Relaxed structures from a DFT study of interstitial Cl in amorphous In-Zn oxide (In:Zn = 2:1)

They can include metastable forms and reference structures, such as a clean host or a free molecule. Learned potentials proposed many of the starting structures, and made any amorphous part.

A periodic cell (ClIn48O96Zn24, charge -1), relaxed in r2SCAN:
169
Lattice="13.0123 0 0 0 13.0123 0 0 0 13.0123" pbc="T T T"
O 8.859 8.663 0.127
O 3.763 1.407 0.573
O 10.845 6.497 0.605
In 3.137 12.281 0.574
Zn 7.765 0.354 0.866
In 9.365 2.878 0.913
O 2.771 7.936 0.881
O 7.89 11.396 0.94
Zn 5.804 4.916 0.972
O 0.953 5.581 1.032
In 4.269 9.409 1.029
Zn 9.6 10.439 0.999
O 7.316 6.247 1.087
Zn 1.193 9.228 1.313
O 5.094 11.393 1.337
O 0.944 2.277 1.435
O 0.173 12.037 1.359
In 12.224 0.952 1.545
In 7.282 8.404 1.624
O 11.29 2.888 1.719
O 4.062 5.546 1.664
O 2.594 10.525 1.74
In 0.063 4.073 2.192
O 10.883 9.675 2.225
O 10.508 12.713 2.161
O 8.297 1.481 2.273
O 5.671 3.287 2.428
In 11.281 7.403 2.388
In 4.372 1.6 2.534
O 0.419 7.873 2.544
Zn 6.593 11.211 2.498
O 8.783 3.991 2.619
In 2.349 6.781 2.608
O 5.44 8.657 2.59
O 2.789 0.175 2.729
O 9.018 7.726 2.812
In 12.006 11.391 2.93
In 8.202 5.866 3.132
O 11.559 5.324 3.336
Zn 7.328 2.738 3.358
Zn 10.582 3.635 3.526
O 7.724 10.082 3.519
Zn 9.458 0.519 3.575
In 4.566 4.643 3.635
Cl 5.982 0.122 3.7
O 12.636 0.53 3.771
In 2.663 11.374 3.76
O 6.316 5.871 3.914
O 0.753 10.508 3.944
In 1.548 1.437 4.005
In 9.749 9.402 4.044
O 0.51 3.261 4.056
O 2.623 5.353 4.052
O 3.606 2.506 4.269
O 2.745 8.016 4.362
Zn 4.66 8.825 4.353
O 11.31 7.989 4.463
In 0.533 8.332 4.594
O 10.115 2.17 4.697
O 4.296 10.695 4.798
O 11.154 10.956 4.802
O 8.957 5.63 5.103
O 8.545 12.527 5.071
Zn 1.121 4.592 5.214
O 7.008 2.596 5.263
Zn 7.371 10.658 5.308
Zn 11.812 1.412 5.399
O 1.814 12.827 5.431
In 11.093 6.154 5.512
O 0.229 6.413 5.67
O 4.819 4.773 5.816
In 0.073 11.459 5.754
In 3.378 6.478 5.88
O 5.192 7.692 5.919
In 4.868 2.5 6.001
In 6.66 6.037 5.987
O 9 9.736 5.965
In 8.953 3.678 6.074
In 7.492 0.736 6.415
O 0.532 9.352 6.361
O 10.943 4.295 6.46
Zn 4.799 11.586 6.47
In 9.955 11.664 6.469
O 5.409 0.442 6.715
O 0.158 2.123 6.661
O 11.676 12.842 6.748
O 2.17 4.941 6.772
O 6.529 10.581 7.012
O 3.052 1.981 7.414
O 7.608 4.789 7.376
O 10.831 7.341 7.418
In 1.524 0.603 7.47
O 8.601 2.186 7.466
Zn 0.974 6.401 7.539
O 7.489 7.531 7.538
Zn 12.109 8.843 7.514
O 2.682 7.53 7.618
In 9.252 8.672 7.686
In 5.601 8.773 7.74
O 0.933 11.482 7.716
O 3.987 10.291 7.757
In 12.134 3.411 7.856
Zn 3.265 3.86 7.904
In 2.019 9.584 7.854
O 10.973 10.346 7.91
O 8.554 12.523 7.896
O 5.266 2.98 8.021
Zn 7.084 3.241 8.548
O 0.027 5.087 8.702
In 4.516 1.136 8.842
O 0.236 7.93 8.831
In 12.086 11.907 8.81
Zn 9.393 1.296 8.973
In 7.805 6.09 9.103
O 5.26 7.267 9.141
In 7.374 11.206 9.052
O 3.011 12.663 9.14
O 0.331 0.623 9.261
In 11.562 6.585 9.436
O 8.693 9.58 9.424
O 10.956 2.812 9.518
O 3.068 4.959 9.481
O 9.766 5.564 9.539
O 5.766 12.582 9.557
In 3.225 7.132 9.702
O 10.621 0.081 9.89
O 2.549 9.25 9.932
O 5.899 9.804 9.907
In 4.101 10.967 9.873
O 7.842 2.07 10.041
O 6.66 4.623 10.039
Zn 1.598 12.594 10.413
O 0.165 11.064 10.47
O 4.366 2.229 10.646
In 1.15 4.707 10.556
In 12.145 1.536 10.683
Zn 6.957 0.578 10.786
Zn 10.446 4.243 10.772
In 4.676 4.343 10.802
O 11.357 8.196 10.767
In 0.524 8.814 10.786
O 7.971 7.216 10.977
In 6.01 7.966 11.049
O 7.93 11.783 11.089
O 0.668 2.788 11.171
O 12.123 5.256 11.185
O 1.59 6.774 11.188
In 9.611 9.188 11.218
Zn 7.608 3.498 11.385
O 4.51 6.492 11.557
In 9.757 12.7 11.772
O 4.107 11.113 11.973
O 2.805 4.152 12.091
O 1.71 0.073 12.248
O 9.175 4.308 12.304
O 10.536 10.843 12.277
O 11.735 0.477 12.431
Zn 5.174 1.914 12.377
In 6.242 11.234 12.442
O 5.99 3.692 12.515
In 12.656 11.438 12.485
O 6.275 0.378 12.613
O 8.919 1.388 12.57
In 2.023 2.222 12.642
In 8.944 6.449 12.725
O 0.271 9.443 12.725
Zn 12.514 6.083 12.825
In 2.893 6.08 12.874
O 6.028 9.061 12.864

A periodic cell (ClIn48O96Zn24, charge -1), relaxed in HSE06:
169
Lattice="13.0123 0 0 0 13.0123 0 0 0 13.0123" pbc="T T T"
O 8.846 8.657 0.105
In 3.174 12.282 0.546
O 3.759 1.415 0.593
O 10.833 6.524 0.609
Zn 7.776 0.347 0.858
In 9.36 2.871 0.908
O 2.786 7.929 0.9
O 7.877 11.385 0.938
Zn 5.794 4.917 0.976
In 4.277 9.405 1.045
Zn 9.591 10.428 0.994
O 0.949 5.574 1.05
O 7.316 6.253 1.095
Zn 1.203 9.224 1.3
O 5.091 11.387 1.322
O 0.904 2.276 1.4
O 0.128 12.02 1.352
In 12.21 0.943 1.536
In 7.282 8.388 1.604
O 11.275 2.881 1.712
O 4.057 5.553 1.673
O 2.603 10.539 1.714
In 0.052 4.054 2.189
O 10.869 9.679 2.238
O 10.508 12.727 2.177
O 8.292 1.492 2.264
O 5.647 3.29 2.441
In 11.279 7.396 2.4
In 4.364 1.597 2.55
Zn 6.59 11.186 2.498
O 8.764 4.007 2.588
In 2.329 6.769 2.607
O 0.417 7.88 2.552
O 5.469 8.692 2.595
O 2.781 0.184 2.743
O 9.003 7.724 2.81
In 11.987 11.4 2.942
In 8.198 5.871 3.147
O 11.578 5.318 3.321
Zn 7.318 2.744 3.351
Zn 10.552 3.656 3.502
O 7.746 10.093 3.534
Zn 9.452 0.544 3.579
In 4.566 4.644 3.646
Cl 5.986 0.121 3.676
In 2.647 11.377 3.734
O 12.633 0.544 3.759
O 6.328 5.85 3.943
O 0.751 10.52 3.948
In 1.541 1.423 4.012
O 0.555 3.258 4.037
In 9.748 9.397 4.047
O 2.641 5.364 4.053
O 3.62 2.494 4.283
O 2.733 8.002 4.358
Zn 4.641 8.824 4.358
O 11.301 7.976 4.458
In 0.528 8.335 4.595
O 10.117 2.199 4.703
O 4.261 10.698 4.783
O 11.162 10.946 4.81
O 8.999 5.593 5.079
O 8.559 12.538 5.09
Zn 1.131 4.601 5.201
O 7.008 2.585 5.261
Zn 7.409 10.679 5.322
Zn 11.815 1.415 5.399
O 1.783 12.842 5.441
In 11.093 6.152 5.521
O 0.219 6.417 5.665
O 4.805 4.772 5.822
In 0.077 11.453 5.76
In 3.366 6.481 5.884
O 5.181 7.681 5.932
In 4.883 2.472 5.991
In 6.622 6.016 6.01
O 9.025 9.731 5.976
In 8.964 3.674 6.08
In 7.498 0.733 6.422
O 0.538 9.348 6.361
O 10.936 4.314 6.494
Zn 4.803 11.57 6.459
In 9.969 11.662 6.476
O 5.423 0.431 6.688
O 0.132 2.136 6.692
O 11.687 12.832 6.738
O 2.17 4.946 6.769
O 6.531 10.56 7.012
O 3.045 1.963 7.434
O 7.617 4.794 7.367
O 10.822 7.355 7.425
In 1.503 0.614 7.467
O 8.596 2.185 7.463
Zn 0.966 6.396 7.536
Zn 12.105 8.853 7.518
O 2.665 7.528 7.619
O 7.483 7.517 7.562
In 9.238 8.666 7.689
In 5.601 8.77 7.744
O 0.939 11.478 7.714
O 3.99 10.277 7.755
In 12.126 3.432 7.873
Zn 3.268 3.856 7.894
In 2.026 9.585 7.85
O 10.984 10.364 7.918
O 8.553 12.508 7.888
O 5.265 2.952 7.994
Zn 7.072 3.24 8.542
O 0.028 5.092 8.718
In 4.504 1.131 8.843
O 0.223 7.932 8.841
In 12.098 11.908 8.808
Zn 9.392 1.315 8.981
In 7.826 6.076 9.108
In 7.383 11.202 9.053
O 5.225 7.3 9.153
O 3.026 12.647 9.157
O 0.339 0.607 9.263
In 11.572 6.595 9.446
O 8.71 9.576 9.429
O 10.979 2.816 9.538
O 3.07 4.953 9.485
O 5.778 12.587 9.523
O 9.781 5.58 9.553
In 3.211 7.13 9.7
O 10.631 0.089 9.877
O 2.54 9.251 9.92
O 5.914 9.805 9.899
In 4.126 10.969 9.857
O 7.844 2.079 10.049
O 6.647 4.629 10.017
Zn 1.603 12.579 10.42
O 0.152 11.069 10.48
O 4.413 2.239 10.631
In 1.158 4.708 10.564
In 12.166 1.528 10.677
Zn 6.945 0.578 10.775
In 4.671 4.347 10.805
Zn 10.467 4.258 10.785
O 11.361 8.198 10.772
In 0.531 8.824 10.774
O 7.945 7.185 10.986
In 6.003 7.964 11.045
O 7.928 11.793 11.083
O 0.685 2.783 11.154
O 12.143 5.266 11.196
O 1.608 6.771 11.188
In 9.626 9.186 11.217
Zn 7.596 3.519 11.375
O 4.509 6.486 11.56
In 9.764 12.702 11.742
O 4.137 11.134 11.945
O 2.8 4.15 12.1
O 1.747 0.084 12.251
O 9.171 4.309 12.306
O 10.519 10.847 12.271
O 11.746 0.466 12.41
Zn 5.166 1.924 12.39
In 6.248 11.24 12.445
O 5.983 3.707 12.51
In 12.632 11.419 12.487
O 6.277 0.386 12.606
O 8.948 1.367 12.581
In 2.013 2.22 12.648
In 8.934 6.445 12.732
O 0.283 9.441 12.708
Zn 12.506 6.092 12.842
In 2.902 6.079 12.876
O 6.012 9.058 12.859

A periodic cell (In48O96Zn24), relaxed in r2SCAN:
168
Lattice="13.0123 0 0 0 13.0123 0 0 0 13.0123" pbc="T T T"
O 8.891 8.646 0.042
O 3.691 1.351 0.594
O 10.818 6.517 0.633
In 2.746 12.349 0.683
In 4.202 9.404 0.844
In 9.253 2.849 0.876
Zn 5.813 4.887 0.941
O 2.747 7.936 0.918
O 7.738 11.113 0.983
O 0.937 5.579 1.058
O 7.246 6.267 1.057
Zn 9.7 10.897 1.152
Zn 7.262 0.055 1.334
Zn 1.224 9.276 1.408
O 0.27 12.116 1.368
In 12.189 1.014 1.538
O 0.937 2.302 1.481
In 7.45 8.908 1.641
O 11.214 2.91 1.69
O 4.042 5.541 1.657
O 2.737 10.557 1.861
O 10.468 12.614 2.102
O 8.266 1.403 2.235
In 13 4.099 2.217
O 10.885 9.76 2.25
O 5.65 3.229 2.401
In 11.232 7.49 2.371
In 4.505 1.418 2.558
O 8.689 4.009 2.568
In 2.283 6.72 2.609
O 0.406 7.905 2.562
O 5.428 9.232 2.572
O 5.768 12.821 2.611
O 2.75 0.149 2.748
O 8.971 7.831 2.808
In 8.092 5.95 3.013
In 12.088 11.435 2.955
Zn 5.954 11.073 3.234
Zn 7.314 2.71 3.313
O 11.512 5.364 3.338
Zn 10.472 3.705 3.46
Zn 9.437 0.518 3.552
In 4.531 4.571 3.593
O 7.713 10.178 3.617
O 12.575 0.585 3.7
In 1.53 1.49 3.875
O 6.219 5.909 3.851
In 2.673 11.419 3.88
O 0.788 10.509 3.963
O 0.464 3.276 4.07
O 2.6 5.316 4.069
In 9.754 9.468 4.076
O 3.635 2.412 4.233
Zn 4.583 8.78 4.294
O 2.747 7.997 4.35
O 11.3 8.031 4.461
O 10.086 2.197 4.633
In 0.525 8.326 4.622
O 4.473 10.796 4.748
O 11.185 11.019 4.813
O 8.874 5.647 5.012
O 8.541 12.551 5.071
O 6.958 2.526 5.207
Zn 11.809 1.52 5.349
Zn 1.083 4.572 5.265
Zn 7.469 10.734 5.43
O 1.744 12.883 5.381
In 11.059 6.197 5.483
O 0.221 6.427 5.683
O 4.82 4.731 5.786
O 5.18 7.675 5.837
In 0.081 11.446 5.8
In 6.678 6.011 5.901
In 3.38 6.423 5.874
In 4.843 2.465 5.992
In 8.924 3.693 6.009
O 9.073 9.784 6.027
In 7.511 0.767 6.421
O 10.888 4.353 6.41
O 0.577 9.375 6.383
In 10.009 11.734 6.489
O 5.433 0.41 6.625
Zn 4.85 11.578 6.588
O 0.082 2.281 6.655
O 11.746 12.914 6.739
O 2.167 4.927 6.801
O 6.581 10.558 7.116
O 7.579 4.776 7.335
In 1.377 0.725 7.378
O 8.649 2.214 7.419
O 10.861 7.404 7.422
O 3.029 1.918 7.479
Zn 0.997 6.448 7.545
O 7.484 7.513 7.496
Zn 12.126 8.905 7.545
O 2.727 7.541 7.629
In 5.606 8.727 7.612
In 9.241 8.674 7.726
O 0.993 11.546 7.734
O 4.047 10.263 7.808
In 12.033 3.539 7.877
Zn 3.256 3.823 7.932
In 2.04 9.607 7.926
O 11.011 10.421 7.93
O 8.591 12.555 7.888
O 5.234 2.923 8.014
Zn 7.05 3.248 8.515
O 0.021 5.173 8.707
O 0.303 8.034 8.85
In 12.097 11.972 8.828
In 4.508 1.097 8.905
Zn 9.397 1.349 8.977
In 7.824 6.058 9.079
In 7.435 11.248 9.084
O 0.351 0.696 9.248
O 5.272 7.489 9.206
O 3.121 12.553 9.321
O 9.818 5.59 9.447
O 10.936 2.881 9.543
O 3.095 4.966 9.488
In 11.581 6.675 9.467
O 8.697 9.577 9.471
O 5.841 12.606 9.597
In 3.264 7.141 9.723
O 10.657 0.16 9.913
O 7.791 2.072 9.95
O 6.635 4.61 10.017
O 2.616 9.303 10.012
In 4.135 10.917 10.041
O 5.985 9.998 10.379
Zn 1.576 12.609 10.359
O 0.154 11.102 10.462
In 1.151 4.765 10.552
In 12.158 1.614 10.679
O 4.31 2.188 10.696
In 4.679 4.294 10.834
Zn 10.415 4.326 10.794
O 11.424 8.3 10.797
In 0.562 8.867 10.841
Zn 7.034 0.619 10.887
O 7.957 7.138 10.928
In 6.072 7.928 11.134
O 8.085 11.838 11.067
O 0.651 2.867 11.216
O 12.123 5.329 11.185
O 1.625 6.822 11.188
In 9.702 9.336 11.28
Zn 7.621 3.458 11.373
O 4.524 6.491 11.556
In 9.769 12.864 11.827
O 2.805 4.188 12.091
O 1.566 0.135 12.195
O 9.144 4.374 12.29
In 6.415 11.105 12.264
O 8.813 1.558 12.389
Zn 5.152 1.786 12.409
O 10.572 10.991 12.358
O 4.14 11.085 12.434
O 11.727 0.587 12.467
O 5.975 3.599 12.511
In 12.676 11.55 12.47
O 6.258 0.213 12.645
In 2.03 2.29 12.661
In 8.878 6.499 12.748
O 0.462 9.627 12.756
In 2.908 6.098 12.877
Zn 12.468 6.051 12.875
O 6.047 9.016 12.952
